Relaxed surfaces of Ca2PdZn (R3m)

Miller indices refer to the conventional cell with roughly a = 4.3 Å, c = 21.6 Å. A slab's termination, or an adsorbate's site, needn't be the most stable one. Unless it was free, the lattice is the bulk crystal's, which may come from another functional.

A (0001) slab (4 Ca, 2 Pd and 2 Zn atoms), relaxed in r2SCAN+rVV10 with the first 2 atoms held:
8
Lattice="4.3038 0 0 -2.1519 3.7272 0 0 0 25.783" pbc="T T F"
Ca 0 0 11.235
Ca 0 2.485 14.548
Ca 0 0 7.551
Pd 2.152 1.242 9.257
Zn 0 2.485 9.374
Zn 2.152 1.242 16.416
Pd 0 0 16.504
Ca 0 2.485 18.227

A (0001) slab (4 Ca, 2 Pd and 2 Zn atoms), relaxed in RPBE with the first 2 atoms held:
8
Lattice="4.3038 0 0 -2.1519 3.7272 0 0 0 25.8989" pbc="T T F"
Ca 0 0 11.351
Ca 0 2.485 14.548
Ca 0 0 7.489
Pd 2.152 1.242 9.242
Zn 0 2.485 9.43
Zn 2.152 1.242 16.482
Pd 0 0 16.626
Ca 0 2.485 18.404

A (0001) slab with CO added as an adsorbate (1 C, 12 Ca, 1 O, 6 Pd and 6 Zn atoms), relaxed in RPBE with the first 15 atoms held:
26
Lattice="0 7.4544 0 -6.4557 3.7272 0 0 0 25.8989" pbc="T T F"
Ca 0 0 6.239
Ca -2.152 3.727 6.239
Ca -4.304 7.454 6.239
Pd -2.152 1.242 7.992
Pd -4.304 4.97 7.992
Pd 0 4.97 7.992
Zn -4.304 2.485 8.18
Zn 0 2.485 8.18
Zn -2.152 6.212 8.18
Ca 0 0 10.101
Ca -2.152 3.727 10.101
Ca -4.304 7.454 10.101
Ca -4.304 2.485 13.298
Ca 0 2.485 13.298
Ca -2.152 6.212 13.298
Pd -0.002 7.453 15.043
Zn -4.289 4.978 15.203
Zn -2.164 1.249 15.325
Zn 0 4.955 15.325
Pd -2.164 3.729 15.406
Pd -4.308 7.443 15.406
Ca -2.053 6.269 17.242
Ca -0.014 2.38 17.262
Ca -4.402 9.979 17.262
C -0.153 7.366 18.167
O -5.57 4.239 18.574

A (0001) slab with CO added as an adsorbate (1 C, 12 Ca, 1 O, 6 Pd and 6 Zn atoms), relaxed in RPBE with the first 15 atoms held:
26
Lattice="0 7.4544 0 -6.4557 3.7272 0 0 0 25.8989" pbc="T T F"
Ca 0 0 6.239
Ca -2.152 3.727 6.239
Ca -4.304 7.454 6.239
Pd -2.152 1.242 7.992
Pd -4.304 4.97 7.992
Pd 0 4.97 7.992
Zn -4.304 2.485 8.18
Zn 0 2.485 8.18
Zn -2.152 6.212 8.18
Ca 0 0 10.101
Ca -2.152 3.727 10.101
Ca -4.304 7.454 10.101
Ca -4.304 2.485 13.298
Ca 0 2.485 13.298
Ca -2.152 6.212 13.298
Zn -2.149 1.281 15.248
Zn -4.302 4.971 15.156
Zn -6.421 8.68 15.248
Pd 0.001 0 15.441
Pd -2.148 3.756 15.352
Pd -4.277 7.443 15.352
Ca -2.141 6.218 17.212
Ca -4.25 2.495 17.257
Ca -6.42 6.254 17.257
C -0.102 7.396 17.642
O -5.589 4.228 18.293

A (0001) slab with CO added as an adsorbate (1 C, 12 Ca, 1 O, 6 Pd and 6 Zn atoms), relaxed in RPBE with the first 15 atoms held:
26
Lattice="0 7.4544 0 -6.4557 3.7272 0 0 0 25.8989" pbc="T T F"
Ca -4.304 2.485 6.245
Ca 0 2.485 6.245
Ca -2.152 6.212 6.245
Pd 0 0 8.023
Pd -2.152 3.727 8.023
Pd -4.304 7.454 8.023
Zn -2.152 1.242 8.167
Zn -4.304 4.97 8.167
Zn 0 4.97 8.167
Ca -4.304 2.485 10.101
Ca 0 2.485 10.101
Ca -2.152 6.212 10.101
Ca 0 0 13.298
Ca -2.152 3.727 13.298
Ca -4.304 7.454 13.298
Pd -6.455 8.697 15.089
Zn -4.286 2.495 15.192
Zn -6.455 6.196 15.315
Zn -2.165 6.221 15.315
Pd -4.308 4.957 15.449
Pd -2.165 8.7 15.449
Ca -2.054 3.784 17.251
Ca -0.013 7.354 17.27
Ca -4.397 7.493 17.27
C -0.149 4.884 18.176
O -5.569 9.209 18.589

A (0001) slab with CO added as an adsorbate (1 C, 12 Ca, 1 O, 6 Pd and 6 Zn atoms), relaxed in RPBE with the first 15 atoms held:
26
Lattice="0 7.4544 0 -6.4557 3.7272 0 0 0 25.8989" pbc="T T F"
Ca -4.304 2.485 6.245
Ca 0 2.485 6.245
Ca -2.152 6.212 6.245
Pd 0 0 8.023
Pd -2.152 3.727 8.023
Pd -4.304 7.454 8.023
Zn -2.152 1.242 8.167
Zn -4.304 4.97 8.167
Zn 0 4.97 8.167
Ca -4.304 2.485 10.101
Ca 0 2.485 10.101
Ca -2.152 6.212 10.101
Ca 0 0 13.298
Ca -2.152 3.727 13.298
Ca -4.304 7.454 13.298
Pd -4.304 4.97 15.238
Pd 0 4.97 15.238
Zn -4.115 2.376 15.257
Zn -0.188 2.376 15.257
Zn -2.152 6.43 15.257
Pd -2.152 1.242 16.624
Ca -6.156 3.554 17.171
Ca -2.152 4.073 17.171
Ca -4.604 7.281 17.171
C -2.152 1.242 18.546
O -2.152 1.242 19.732
